Relaxed structures: amorphous SiO2/HfO2 with an oxide layer of 75% Rb and 25% Ba

Each slab has the added oxide between SiO2 below and HfO2 above. Learned potentials melted, quenched and relaxed it. DFT then relaxed only its middle, for up to 12 steps.

A slab (Ba2Hf24O101Rb6Si24), relaxed in r2SCAN:
157
Lattice="10.5 0 0 0 10.5 0 0 0 30" pbc="T T F"
O 9.097 1.572 5.467
O 8.231 4.339 5.556
O 7.171 6.848 5.557
O 8.261 9.441 5.613
O 0.413 10.182 5.856
Si 9.341 0.075 6.118
O 5.529 4.785 6.228
Si 7.1 5.345 6.237
Si 7.196 8.347 6.245
O 3.192 10.084 6.208
Si 8.939 3.014 6.259
O 5.653 8.899 6.263
O 5.599 0.946 6.441
O 2.897 3.779 6.68
O 10.487 3.394 6.77
Si 4.717 10.113 6.828
Si 1.708 10.411 6.84
O 1.726 1.472 7.279
O 7.702 2.66 7.283
Si 1.526 3.075 7.344
Si 4.393 4.19 7.286
Si 6.295 1.896 7.58
O 9.164 0.213 7.736
O 7.541 5.536 7.797
O 7.702 8.119 7.774
O 5.116 2.912 7.982
O 1.435 9.415 8.096
O 4.487 10.1 8.437
O 4.138 5.215 8.519
Si 7.386 6.855 8.741
O 6.744 0.899 8.771
O 1.603 3.578 8.877
Si 8.28 0.438 9.056
O 5.848 6.997 9.24
O 1.187 5.886 9.75
Si 4.751 5.984 9.799
Si 1.503 9.527 9.785
O 8.771 1.746 9.888
O 8.301 9.686 10.036
Si 4.55 9.882 10.033
O 9.894 4.056 10.135
Si 0.962 4.344 10.093
O 8.048 7.178 10.188
O 3.043 9.382 10.268
O 3.542 6.821 10.445
O 0.704 0.229 10.533
O 0.994 8.176 10.522
O 5.822 9.017 10.532
Si 1.941 6.882 10.754
Si 7.382 8.586 10.768
O 5.632 5.187 10.909
Si 9.152 2.885 10.958
O 4.513 0.586 11.1
O 5.823 2.686 11.115
O 1.715 3.982 11.465
O 7.994 3.802 11.682
Si 6.393 4.043 11.755
O 10.129 2.173 12.03
Si 0.244 0.631 12.122
Si 5.455 1.445 12.053
O 1.867 6.446 12.315
O 7.544 8.578 12.372
O 6.779 0.634 12.529
O 9.368 10.321 12.563
Si 1.912 4.844 12.844
Si 7.87 10.038 13.107
O 1.33 0.348 13.221
O 4.622 1.987 13.342
O 6.013 4.174 13.336
O 3.437 4.483 13.29
Rb 10.115 7.48 13.781
Rb 3.628 9.503 13.867
Si 4.59 3.556 13.98
O 0.856 4.767 13.991
O 7.769 9.877 14.662
Rb 8.852 4.425 15.19
O 4.449 3.461 15.53
Rb 10.064 0.4 15.686
Rb 2.484 1.581 15.977
Rb 6.659 1.659 15.997
Ba 6.593 8.085 16.237
Ba 2.129 5.263 16.268
O 9.816 6.637 16.416
O 10.389 2.875 16.607
O 4.87 10 16.585
O 4.358 6.68 16.727
O 8.692 1.125 18.346
O 8.681 4.655 18.26
Hf 9.798 6.488 18.343
O 8.428 8.518 18.26
O 3.464 1.414 18.43
O 3.398 4.554 18.437
O 0.73 4.926 18.414
O 0.72 0.986 18.453
O 5.974 1.401 18.511
Hf 9.939 2.969 18.479
O 5.96 4.63 18.495
O 0.561 8.284 18.492
Hf 4.758 10.203 18.531
Hf 4.715 6.28 18.589
O 5.668 8.217 18.59
Hf 4.632 3.008 19.018
Hf 9.794 9.968 18.957
O 3.081 9.739 19.62
O 3.101 6.67 19.733
Hf 2.038 1.204 19.934
Hf 7.401 4.74 19.949
O 8.398 6.558 19.935
Hf 7.361 1.275 20.02
Hf 1.978 4.749 19.985
Hf 7.188 8.245 19.988
O 8.46 2.976 20.139
Hf 1.826 8.187 20.052
O 0.714 2.979 20.244
O 3.197 2.979 20.406
O 5.929 6.448 20.445
O 8.444 9.986 20.4
O 5.909 10.059 20.385
O 5.959 2.992 20.528
O 0.671 6.453 20.496
O 0.671 9.99 20.523
O 1.828 1.234 22.116
O 7.08 1.242 22.123
O 1.831 4.738 22.117
O 7.081 4.732 22.123
O 1.83 8.236 22.121
O 7.08 8.236 22.122
O 4.553 1.237 22.312
O 9.801 1.236 22.312
O 4.553 4.735 22.316
O 9.803 4.737 22.314
O 4.554 8.235 22.317
O 9.801 8.237 22.315
Hf 0.417 2.987 22.598
Hf 5.67 2.986 22.608
Hf 0.418 6.487 22.604
Hf 5.667 6.485 22.606
Hf 0.418 9.986 22.602
Hf 5.667 9.988 22.603
Hf 3.081 1.234 23.702
Hf 8.333 1.236 23.706
Hf 3.081 4.734 23.704
Hf 8.333 4.735 23.707
Hf 3.082 8.235 23.705
Hf 8.332 8.236 23.706
O 1.787 2.987 24.071
O 4.228 2.984 24.13
O 7.038 2.989 24.086
O 9.481 2.985 24.127
O 1.787 6.486 24.079
O 4.229 6.484 24.13
O 7.038 6.487 24.079
O 9.479 6.486 24.13
O 1.787 9.99 24.077
O 4.228 9.985 24.127
O 7.037 9.99 24.077
O 9.479 9.986 24.13

A slab (Ba2Hf24O101Rb6Si24), relaxed in r2SCAN:
157
Lattice="10.5 0 0 0 10.5 0 0 0 30" pbc="T T F"
O 8.393 4.509 5.378
O 8.244 7.063 5.368
O 7.973 9.884 5.453
O 0.347 5.81 5.59
O 7.394 2.097 5.721
O 5.726 4.216 5.853
O 3.001 4.612 5.882
Si 9.213 5.822 5.905
O 9.852 1.128 6.056
Si 8.248 0.815 6.229
Si 7.237 3.66 6.157
Si 8.273 8.459 6.21
O 0.649 3.451 6.3
Si 1.443 4.853 6.393
O 4.195 2.248 6.489
Si 4.308 3.884 6.577
O 9.821 8.393 6.646
Si 0.405 1.994 6.937
O 1.873 1.411 7.187
O 9.158 5.789 7.531
O 1.326 9.439 7.456
Si 3.43 1.327 7.577
O 7.431 8.527 7.625
O 3.8 10.243 7.682
O 7.784 0.582 7.783
O 7.485 3.846 7.77
O 1.698 5.361 7.923
Si 0.031 8.687 8.049
O 4.382 4.26 8.18
O 3.086 7.684 8.244
O 10.147 2.132 8.332
Si 2.68 9.255 8.304
Si 8.338 4.94 8.628
Si 7.905 9.722 8.664
Si 1.965 6.646 8.863
O 0.535 7.417 8.919
O 3.798 1.893 9.049
O 9.495 9.501 8.993
O 7.441 6.108 9.32
Si 4.409 3.351 9.567
O 2.067 9.728 9.724
Si 10.285 2.91 9.795
O 9.071 4.064 9.757
O 1.002 3.964 10.007
O 7.036 9.777 10.021
O 2.318 6.052 10.296
O 5.829 3.273 10.401
O 5.436 7.245 10.711
O 3.52 3.892 10.78
Si 6.895 6.532 10.755
O 10.323 1.887 11.006
Si 2.053 4.434 11.2
Rb 10.028 6.239 11.255
Si 2.131 9.589 11.308
O 7.867 7.737 11.414
Si 7.35 9.311 11.547
O 3.762 9.464 11.468
O 7.105 5.22 11.682
Si 4.736 8.235 11.819
Si 6.395 3.698 11.931
O 1.534 8.185 11.894
O 1.463 0.315 12.041
O 7.479 2.494 12.244
O 1.625 3.157 12.299
O 8.298 10.355 12.283
O 1.848 5.509 12.544
O 5.996 9.08 12.454
Si 0.758 1.787 12.562
Rb 4.23 1.487 12.781
O 3.899 7.232 12.752
Si 2.272 7.044 12.856
Si 8.215 1.331 13.153
O 5.457 3.922 13.187
O 9.776 1.748 13.371
Rb 6.715 6.64 14.037
O 1.539 1.484 14.147
O 1.759 7.405 14.319
O 7.549 0.956 14.543
Rb 10.359 9.55 14.463
Rb 0.593 4.514 15.176
O 4.317 0.904 15.528
O 4.69 7.608 15.483
Ba 4.504 4.572 15.797
Hf 2.477 1.171 15.854
Hf 2.896 7.76 16.031
Ba 6.098 9.837 16.245
O 7.483 5.973 16.313
O 2.041 9.614 16.319
O 2.607 3.086 16.492
Rb 7.822 2.9 16.696
O 2.32 6.016 16.672
O 1.781 1.085 17.864
O 5.9 4.531 18.061
Hf 6.957 6.242 18.114
O 3.254 7.92 18.134
O 0.666 4.472 18.189
O 6.03 8.018 18.291
O 0.633 7.99 18.433
O 6.571 0.847 18.457
Hf 2.119 3.006 18.533
Hf 1.975 9.643 18.496
Hf 1.903 6.297 18.74
O 3.237 4.785 18.939
O 8.737 5.957 19.021
O 8.938 2.479 19.281
O 3.861 2.455 19.413
O 8.901 9.565 19.471
O 3.808 9.956 19.475
Hf 8.031 0.768 19.842
Hf 9.951 4.163 19.784
Hf 4.968 4.294 19.821
Hf 9.593 7.676 19.835
Hf 4.663 8.012 19.835
Hf 5.08 0.956 19.869
O 1.049 10.195 20.088
O 5.761 6.24 20.154
O 6.23 2.711 20.338
O 1.109 2.976 20.29
O 0.498 6.051 20.322
O 2.89 7.074 20.476
O 6.346 9.989 20.651
O 8.245 7.254 21.359
O 0.049 8.2 21.589
O 9.967 4.091 21.792
O 4.902 4.582 21.894
O 7.532 1.201 22.003
O 10.239 1.305 22.032
O 7.43 4.647 22.013
O 4.969 8.052 22.018
Hf 0.827 10.112 21.968
O 4.919 1.203 22.054
O 2.147 4.675 22.237
Hf 1.478 6.671 22.22
Hf 6.409 2.929 22.39
Hf 6.515 6.462 22.42
Hf 1.077 2.873 22.497
O 2.219 1.016 22.561
Hf 6.316 10.142 22.733
O 2.241 8.62 22.767
Hf 9.09 7.884 23.091
O 7.115 8.41 23.222
Hf 9.001 4.575 23.415
O 10.394 6.308 23.427
Hf 3.695 4.678 23.539
O 9.829 9.783 23.53
Hf 8.869 1.262 23.568
Hf 3.795 1.398 23.701
Hf 3.935 8.024 23.677
O 5.042 2.999 23.93
O 7.763 3.014 23.898
O 7.964 6.249 23.917
O 5.12 6.29 23.939
O 10.238 2.932 24.049
O 2.666 6.433 23.981
O 2.564 3.008 24.102
O 4.496 9.979 24.125
O 7.253 0.319 24.308

A slab (Ba2Hf24O101Rb6Si24), relaxed in r2SCAN:
157
Lattice="10.5 0 0 0 10.5 0 0 0 29" pbc="T T F"
O 4.413 2.258 5.031
O 3.94 5.146 5.081
O 2.058 3.404 5.22
O 4.41 7.723 5.335
O 5.436 10.142 5.422
O 2.868 0.084 5.492
O 1.858 6.798 5.49
O 9.622 7.086 5.539
Si 3.628 3.621 5.565
O 0.536 1.276 5.728
O 7.02 7.79 5.697
Si 4.308 0.776 5.779
Si 3.434 6.524 5.817
O 0.703 9.109 5.909
Si 5.616 8.594 5.986
Si 0.883 2.815 6.149
O 10.113 3.799 6.06
O 7.891 5.193 6.17
Si 0.564 7.515 6.167
Si 1.424 10.497 6.228
Si 8.194 6.815 6.29
Si 8.693 3.921 6.834
O 8.135 2.381 6.881
O 3.928 3.719 7.154
O 4.317 1.161 7.371
O 3.536 6.479 7.427
O 5.439 8.671 7.603
O 1.507 2.741 7.665
O 1.609 0.13 7.85
O 0.491 7.145 7.763
O 6.822 0.281 7.899
O 8.406 7.182 7.871
Si 4.563 2.6 8.108
Si 7.302 1.797 8.165
O 6.127 2.892 8.206
O 8.848 4.271 8.394
Si 1.221 1.483 8.652
Si 9.74 7.282 8.809
Si 6.03 9.64 8.753
O 10.125 1.574 8.867
Si 3.51 6.525 9.043
O 5.122 6.539 9.479
O 9.767 8.739 9.518
O 4.122 2.843 9.633
O 2.923 5.127 9.637
O 7.78 1.772 9.733
O 4.834 10.194 9.693
O 2.639 7.681 9.769
O 7.029 8.855 9.761
Si 8.861 4.704 9.93
O 9.712 6.096 9.955
O 1.931 1.447 10.086
Si 9.324 1.802 10.23
O 7.338 5.02 10.423
Si 3.64 4.073 10.6
Si 5.974 5.896 10.689
O 9.441 3.38 10.782
Si 9.887 9.351 11.027
O 9.615 0.496 11.151
O 4.964 4.77 11.334
Si 4.541 10.107 11.295
Si 2.252 7.963 11.401
Si 7.035 8.619 11.37
O 0.835 8.885 11.529
Si 2.49 1.693 11.639
O 2.761 3.334 11.713
O 6.463 7.108 11.677
O 4.058 1.076 11.777
O 3.456 9.047 11.753
O 8.576 8.773 11.876
O 6.013 9.745 11.983
Rb 6.417 2.609 12.321
O 2.235 6.733 12.342
O 1.558 1.171 12.75
Rb 0.659 3.503 13.913
Rb 0.497 10.06 14.701
Rb 4.179 6.979 14.994
Rb 7.832 0.534 15.15
Rb 0.864 6.625 15.065
Ba 3.814 0.557 15.191
O 2.736 3.019 15.423
Ba 7.77 6.503 15.432
O 9.249 4.391 15.518
O 5.886 9.34 15.555
O 9.189 8.398 15.806
O 2.573 8.906 15.753
O 0.524 2.375 17.108
Hf 2.47 3.498 17.244
O 4.538 2.293 17.298
O 7.585 2.457 17.282
O 0.883 4.924 17.322
Hf 9.484 3.694 17.366
O 4.193 4.85 17.377
O 7.531 4.982 17.451
O 0.727 7.643 17.477
Hf 5.92 9.125 17.505
O 0.624 10.151 17.48
O 4.104 10.234 17.515
O 7.786 10.224 17.509
O 4.498 7.656 17.745
Hf 2.411 8.888 17.748
O 7.338 7.663 17.828
Hf 9.461 8.838 17.759
Hf 5.96 3.595 17.903
O 2.444 2.172 18.835
Hf 0.645 1.103 18.88
Hf 0.761 6.218 18.929
Hf 4.197 1.082 18.991
Hf 7.759 1.108 18.983
Hf 4.03 6.118 18.983
Hf 7.846 6.163 19.042
O 9.434 2.227 19.074
O 2.449 7.395 19.209
O 9.483 7.379 19.191
O 9.478 4.873 19.264
O 5.992 2.307 19.403
O 2.444 4.89 19.45
O 5.916 5.149 19.441
O 2.429 10.213 19.44
O 5.93 10.191 19.383
O 9.44 10.203 19.462
O 4.196 0.85 21.093
O 7.696 0.85 21.093
O 0.694 0.852 21.095
O 0.695 6.102 21.103
O 4.194 6.1 21.098
O 7.7 6.099 21.101
O 0.697 3.576 21.295
O 4.196 3.576 21.294
O 7.699 3.574 21.293
O 0.697 8.825 21.292
O 4.198 8.824 21.29
O 7.701 8.823 21.293
Hf 2.447 4.691 21.586
Hf 5.948 4.688 21.584
Hf 9.447 4.69 21.587
Hf 2.447 9.939 21.578
Hf 5.95 9.937 21.577
Hf 9.448 9.939 21.579
Hf 0.696 2.103 22.681
Hf 4.197 2.1 22.679
Hf 7.697 2.1 22.679
Hf 0.697 7.355 22.685
Hf 4.198 7.353 22.682
Hf 7.699 7.353 22.683
O 2.449 0.808 23.049
O 5.947 0.808 23.047
O 9.444 0.807 23.052
O 2.446 3.249 23.109
O 5.947 3.249 23.107
O 9.447 3.248 23.109
O 2.453 6.059 23.058
O 5.945 6.06 23.052
O 9.445 6.057 23.061
O 2.447 8.501 23.105
O 5.949 8.501 23.104
O 9.45 8.499 23.108

A slab (Ba2Hf24O101Rb6Si24), relaxed in r2SCAN:
157
Lattice="10.5 0 0 0 10.5 0 0 0 30" pbc="T T F"
O 0.461 9.756 5.448
O 0.655 1.933 5.553
O 9.621 7.134 5.643
O 3.019 0.403 5.881
O 9.746 4.379 5.947
Si 1.363 0.512 6.057
Si 9.87 8.713 6.141
O 8.379 9.39 6.131
Si 10.28 2.947 6.538
Si 9.252 5.818 6.591
O 5.738 10.232 6.561
Si 4.124 10.233 6.938
O 7.651 5.815 6.996
O 3.642 8.702 6.999
O 8.962 2.128 7.076
O 4.944 6.432 7.074
Si 7.14 9.61 7.188
O 2.16 6.698 7.537
O 0.056 8.493 7.594
O 1.25 0.537 7.674
Si 3.674 7.267 7.71
Si 6.43 6.566 7.789
O 0.745 3.134 7.854
O 10.139 5.967 7.947
O 6.796 8.162 7.852
Rb 3.84 3.914 8.189
Si 0.728 7.141 8.19
O 7.773 0.113 8.302
O 4.055 0.388 8.432
Si 8.644 1.46 8.528
Si 0.999 1.764 8.71
O 7.586 2.46 9.29
O 6.143 5.999 9.31
O 3.961 7.389 9.305
O 10.04 1.467 9.389
O 2.349 1.931 9.596
O 0.803 7.429 9.774
O 9.015 8.818 9.844
Si 3.737 1.036 9.902
O 5.128 1.876 10.218
Si 4.861 6.43 10.388
Si 6.681 2.293 10.636
Si 10.375 8.618 10.567
O 4.002 5.059 10.693
Rb 6.451 9.313 10.708
O 0.921 9.878 10.809
O 3.489 10.417 10.984
Rb 8.258 6.098 11.121
O 6.651 3.684 11.466
O 7.526 1.266 11.574
O 5.535 7.068 11.619
Si 2.195 9.829 11.883
O 9.975 8.087 12.079
O 2.478 8.26 12.103
Rb 0.207 2.099 12.197
O 2.649 3.205 12.183
Si 3.466 4.537 12.229
O 2.681 5.784 12.863
Si 6.267 3.746 13.078
O 1.943 0.205 13.158
Si 7.312 0.914 13.21
O 4.811 4.359 13.215
O 6.59 10.043 13.31
Si 2.458 7.282 13.419
O 6.381 2.223 13.661
Si 9.953 7.812 13.653
O 7.433 4.571 13.844
O 8.8 6.682 13.918
O 8.737 1.011 14.037
O 0.885 7.175 13.989
O 3.348 7.824 14.578
O 9.55 9.044 14.6
Si 7.858 5.788 14.87
Ba 2.475 1.603 15.247
Si 9.313 0.008 15.323
O 6.446 6.52 15.287
Ba 5.395 9.058 15.274
O 0.226 0.531 15.924
Rb 7.572 2.706 16.238
O 8.435 5.303 16.267
Rb 1.313 8.163 16.394
O 8.069 10.46 16.379
O 4.184 0.398 16.482
Si 5.967 6.322 16.837
O 4.471 6.805 17.034
O 5.977 4.849 17.569
O 6.914 7.137 17.891
O 2.426 4.231 18.225
O 6.037 9.5 18.224
O 2.38 1.544 18.265
O 6.162 1.522 18.304
O 9.738 4.169 18.344
O 9.65 9.431 18.323
O 2.497 9.541 18.35
Hf 4.306 0.181 18.407
O 9.52 1.457 18.387
Hf 8.137 5.463 18.44
O 9.787 6.705 18.359
Hf 7.855 0.068 18.487
Hf 4.004 5.463 18.54
O 2.36 6.729 18.512
Hf 0.763 0.199 18.69
Hf 0.813 5.352 18.898
O 7.663 3.883 19.675
Hf 2.581 2.763 19.811
O 4.424 3.86 19.754
Hf 6.123 8.093 19.761
Hf 6.068 2.649 19.906
Hf 9.521 2.767 19.863
Hf 9.598 8.069 19.87
Hf 2.577 8.182 19.897
O 4.37 9.137 20.024
O 7.814 9.171 20.038
O 4.47 6.593 20.151
O 7.863 6.586 20.229
O 0.817 9.221 20.175
O 0.799 1.391 20.322
O 4.271 1.384 20.253
O 7.828 1.376 20.326
O 0.856 3.891 20.262
O 0.765 6.668 20.427
O 2.576 2.522 21.978
O 6.077 2.523 21.978
O 9.579 2.521 21.981
O 2.579 7.772 21.976
O 6.081 7.774 21.975
O 9.581 7.774 21.974
O 2.579 5.246 22.174
O 6.076 5.245 22.173
O 9.575 5.245 22.175
O 2.578 10.495 22.171
O 6.08 10.497 22.172
O 9.578 10.494 22.174
Hf 0.828 1.109 22.462
Hf 4.329 1.11 22.46
Hf 7.83 1.111 22.464
Hf 0.827 6.359 22.458
Hf 4.328 6.361 22.459
Hf 7.826 6.359 22.461
Hf 2.577 3.773 23.563
Hf 6.075 3.773 23.563
Hf 9.577 3.773 23.564
Hf 2.578 9.023 23.56
Hf 6.079 9.024 23.56
Hf 9.578 9.021 23.562
O 0.828 2.477 23.935
O 4.327 2.477 23.933
O 7.829 2.478 23.935
O 0.827 7.727 23.929
O 4.33 7.729 23.931
O 7.828 7.728 23.932
O 0.827 4.919 23.986
O 4.327 4.919 23.987
O 7.824 4.919 23.989
O 0.829 10.168 23.988
O 4.327 10.169 23.985
O 7.827 10.17 23.99

A slab (Ba2Hf24O101Rb6Si24), relaxed in r2SCAN:
157
Lattice="10.5 0 0 0 10.5 0 0 0 30" pbc="T T F"
O 3.448 8.718 5.415
O 6.03 9.548 5.545
O 0.634 7.739 5.569
O 8.596 8.468 5.903
O 4.009 0.845 6.011
Si 2.166 7.961 6.141
Si 4.506 9.771 6.126
O 7.993 0.663 6.176
O 9.42 3.087 6.295
Si 7.485 9.611 6.317
O 9.349 5.873 6.386
O 2.666 6.396 6.367
O 3.148 3.468 6.478
Si 9.773 7.464 6.459
O 10.472 0.589 6.561
Si 9.185 1.55 6.854
Si 3.411 1.947 7.074
Si 9.834 4.478 7.1
Si 2.521 4.906 7.075
O 0.948 4.583 7.249
O 1.863 9.152 7.255
Si 1.078 0.036 7.616
O 2.069 1.305 7.732
O 4.611 9.432 7.724
O 7.209 9.273 7.88
O 10.144 7.732 8.036
O 4.399 2.02 8.371
O 3.348 5.159 8.432
O 8.902 1.745 8.454
O 9.188 4.302 8.588
Si 5.838 8.989 8.678
O 6.7 3.305 8.758
O 0.243 10.16 8.956
Si 8.274 3.086 9.137
O 5.655 7.423 9.067
Si 5.315 2.785 9.425
Si 10.375 8.624 9.387
Si 3.318 4.987 9.996
O 6.042 9.831 10.055
O 9.002 8.782 10.25
O 4.417 3.846 10.259
O 0.945 7.948 10.414
O 1.855 4.587 10.507
O 5.676 1.756 10.591
O 8.372 3.003 10.733
O 3.765 6.372 10.656
Si 5.291 6.902 10.653
O 6.196 5.666 11.223
O 0.911 1.865 11.45
Si 6.087 9.519 11.64
O 5.215 8.151 11.717
O 10.159 4.567 11.912
Si 9.021 9.002 11.853
Si 1.237 4.833 11.976
Si 5.144 1.805 12.104
Si 8.881 3.619 12.123
Si 1.058 7.85 12.089
O 3.538 1.703 12.333
O 7.491 9.069 12.325
O 9.69 10.411 12.289
O 1.48 6.31 12.523
O 5.637 0.293 12.579
Si 10.418 1.259 12.635
Si 2.055 2.184 12.601
O 9.923 7.868 12.555
O 5.675 3.189 12.743
Si 6.191 4.817 12.689
O 1.902 8.909 12.843
O 7.807 4.52 12.891
O 1.986 3.772 12.979
O 9.287 2.35 13.061
O 1.174 1.33 13.733
O 5.553 5.654 13.833
Rb 4.093 8.716 14.489
Rb 9.708 5.586 14.782
Rb 0.57 9.221 15.528
Rb 7.171 8.96 16.133
Ba 7.304 1.854 16.199
Rb 2.362 1.928 16.297
Ba 6.207 5.47 16.349
O 8.684 3.88 16.537
Rb 2.297 5.733 16.476
O 9.335 7.402 16.534
O 4.783 0.375 16.58
O 9.325 0.389 16.6
O 4.431 7.332 16.83
O 4.242 3.903 16.92
O 0.419 2.323 18.384
Hf 9.292 3.91 18.395
O 0.218 5.542 18.428
O 8.057 5.72 18.354
O 0.473 9.044 18.376
Hf 9.611 0.345 18.536
Hf 4.697 0.352 18.508
O 8.389 2.022 18.492
O 5.852 2.136 18.509
Hf 9.417 7.345 18.453
O 5.862 9.109 18.538
O 8.427 9.162 18.512
Hf 4.436 3.639 18.833
O 5.315 5.606 18.791
Hf 4.458 7.591 18.759
O 3.256 1.781 19.006
O 3.329 9.437 19.119
O 2.613 7.043 19.426
O 2.678 4.144 19.68
Hf 1.553 2.296 19.991
Hf 1.592 8.956 19.975
Hf 7.117 2.073 20.138
O 8.092 3.922 20.111
Hf 1.353 5.603 20.098
Hf 6.922 5.659 20.09
Hf 7.139 9.146 20.137
O 8.115 7.344 20.24
O 0.72 0.376 20.337
O 8.306 0.368 20.336
O 5.692 0.391 20.51
O 0.32 7.384 20.534
O 5.607 3.779 20.591
O 0.299 3.856 20.585
O 5.579 7.44 20.572
O 1.543 2.131 22.208
O 6.793 2.121 22.209
O 1.546 5.619 22.203
O 6.795 5.623 22.206
O 1.545 9.122 22.207
O 6.796 9.117 22.208
O 4.268 2.12 22.402
O 9.516 2.125 22.399
O 4.27 5.62 22.399
O 9.519 5.623 22.396
O 4.269 9.119 22.399
O 9.521 9.126 22.401
Hf 0.134 0.376 22.692
Hf 5.384 0.37 22.692
Hf 0.136 3.874 22.689
Hf 5.385 3.872 22.692
Hf 0.136 7.372 22.687
Hf 5.388 7.37 22.692
Hf 2.799 2.122 23.79
Hf 8.05 2.122 23.792
Hf 2.8 5.62 23.788
Hf 8.053 5.621 23.789
Hf 2.801 9.119 23.79
Hf 8.051 9.12 23.791
O 1.507 0.378 24.161
O 3.947 0.369 24.215
O 6.756 0.371 24.162
O 9.197 0.373 24.217
O 1.508 3.878 24.165
O 3.95 3.871 24.215
O 6.759 3.875 24.162
O 9.2 3.873 24.215
O 1.509 7.371 24.159
O 3.949 7.37 24.216
O 6.76 7.372 24.166
O 9.201 7.371 24.212

A slab (Ba2Hf24O101Rb6Si24), relaxed in r2SCAN:
157
Lattice="10.5 0 0 0 10.5 0 0 0 29" pbc="T T F"
O 0.962 0.732 5.145
O 6.463 9.793 5.091
O 8.982 10.395 5.152
O 8.366 7.775 5.329
O 3.79 0.089 5.373
O 9.45 2.54 5.393
O 7.145 3.904 5.472
O 9.337 5.275 5.702
Si 7.912 9.303 5.67
Si 9.97 1.032 5.752
O 4.889 5.607 5.775
O 4.597 8.189 5.819
Si 5.062 9.721 5.929
Si 2.286 0.317 6.009
O 4.737 3.018 6.015
Si 8.681 3.822 6.04
Si 5.747 4.28 6.207
Si 9.066 6.73 6.384
Si 4.341 6.861 6.68
O 0.046 7.358 6.714
O 1.889 9.407 6.72
O 2.49 1.681 6.882
O 2.732 6.909 7.025
Si 3.699 2.698 7.205
Si 1.471 7.931 7.278
O 7.829 9.237 7.304
O 9.979 0.842 7.368
O 5.452 10.163 7.468
O 8.011 6.479 7.644
O 8.748 3.639 7.66
O 3.157 4.156 7.745
O 6.177 4.528 7.758
O 5.326 6.929 7.99
O 4.516 2.015 8.424
O 0.675 4.201 8.384
Si 6.609 5.971 8.364
Si 6.807 9.943 8.358
O 7.622 0.805 8.774
Si 9.264 0.803 8.811
Si 9.709 3.694 8.94
O 1.223 8.232 8.866
Si 2.178 4.092 9.025
O 9.715 9.932 9.539
O 9.735 2.175 9.587
O 6.796 9.018 9.661
O 2.415 2.647 9.801
Si 3.832 1.763 9.884
O 9.041 4.725 10.001
O 2.602 5.295 9.984
O 6.613 6.338 9.961
Si 0.118 8.637 9.981
O 3.551 0.168 10.133
O 9.752 7.275 10.226
Si 6.228 7.826 10.604
O 4.662 8.238 10.754
Si 9.637 5.862 11.027
O 4.746 2.295 11.085
Si 4.139 9.687 11.329
O 0.664 9.146 11.406
O 0.522 5.144 11.487
Si 2.132 5.541 11.539
O 2.221 7.117 11.767
O 5.368 10.465 12.038
O 6.91 7.842 12.051
Rb 5.673 4.673 12.208
Rb 8.176 0.078 12.443
O 8.775 6.074 12.359
O 3 9.442 12.432
Si 1.688 8.461 12.509
Si 5.115 1.551 12.591
O 2.861 4.642 12.602
Ba 1.411 2.478 12.884
O 6.467 2.149 13.131
Si 7.779 7.08 13.26
O 3.77 1.568 13.445
O 1.169 8.286 13.956
O 8.525 8.281 14.036
O 6.974 6.099 14.19
O 0.651 3.418 14.892
Rb 2.161 5.969 15.048
Ba 8.882 4.278 15.342
Rb 3.012 9.882 15.361
Rb 3.365 2.888 15.706
Hf 9.31 8.494 15.933
O 0.127 9.923 16.04
O 10.09 6.666 16.066
Rb 5.924 6.516 16.716
O 7.657 8.883 17.154
O 7.301 4.306 17.498
O 4.661 8.749 17.517
O 1.889 1.425 17.622
O 4.543 4.293 17.608
O 4.672 1.253 17.694
O 7.185 1.316 17.698
O 9.869 1.471 17.821
O 9.857 4.62 17.762
Hf 0.453 6.44 17.908
O 1.847 4.865 17.959
O 2.144 7.504 17.961
O 10.063 8.365 17.973
Hf 6.036 10.123 18.042
Hf 0.542 10.314 17.983
Hf 6.002 2.955 18.162
Hf 0.699 3.074 18.224
O 7.498 6.602 19.123
Hf 3.519 8.321 19.117
Hf 3.287 1.231 19.223
Hf 3.458 4.651 19.211
Hf 8.404 4.785 19.208
O 2.198 9.96 19.166
Hf 8.504 1.319 19.318
Hf 8.495 8.288 19.27
O 2.174 2.967 19.598
O 7.351 9.978 19.551
O 7.339 3.032 19.691
O 4.29 6.484 19.665
O 9.997 6.463 19.705
O 4.712 10.088 19.724
O 9.893 10.171 19.713
O 4.676 2.975 19.767
O 9.897 3.04 19.778
O 3.469 1.277 21.396
O 8.722 1.283 21.382
O 3.47 4.766 21.403
O 8.722 4.779 21.382
O 3.472 8.265 21.396
O 8.725 8.277 21.38
O 0.747 1.279 21.592
O 5.993 1.279 21.58
O 0.748 4.777 21.595
O 5.995 4.777 21.585
O 0.75 8.279 21.587
O 5.996 8.275 21.576
Hf 4.875 3.027 21.882
Hf 10.132 3.029 21.874
Hf 4.878 6.525 21.881
Hf 10.133 6.529 21.87
Hf 4.879 10.025 21.873
Hf 10.134 10.029 21.871
Hf 2.215 1.275 22.983
Hf 7.463 1.279 22.965
Hf 2.213 4.774 22.987
Hf 7.467 4.779 22.967
Hf 2.215 8.274 22.981
Hf 7.466 8.278 22.962
O 8.754 3.032 23.339
O 8.755 6.533 23.334
O 3.506 10.02 23.344
O 8.754 10.029 23.332
O 1.063 3.026 23.411
O 3.506 3.019 23.36
O 6.314 3.029 23.401
O 1.062 6.529 23.407
O 3.505 6.523 23.355
O 6.315 6.532 23.401
O 1.064 10.027 23.408
O 6.315 10.029 23.395
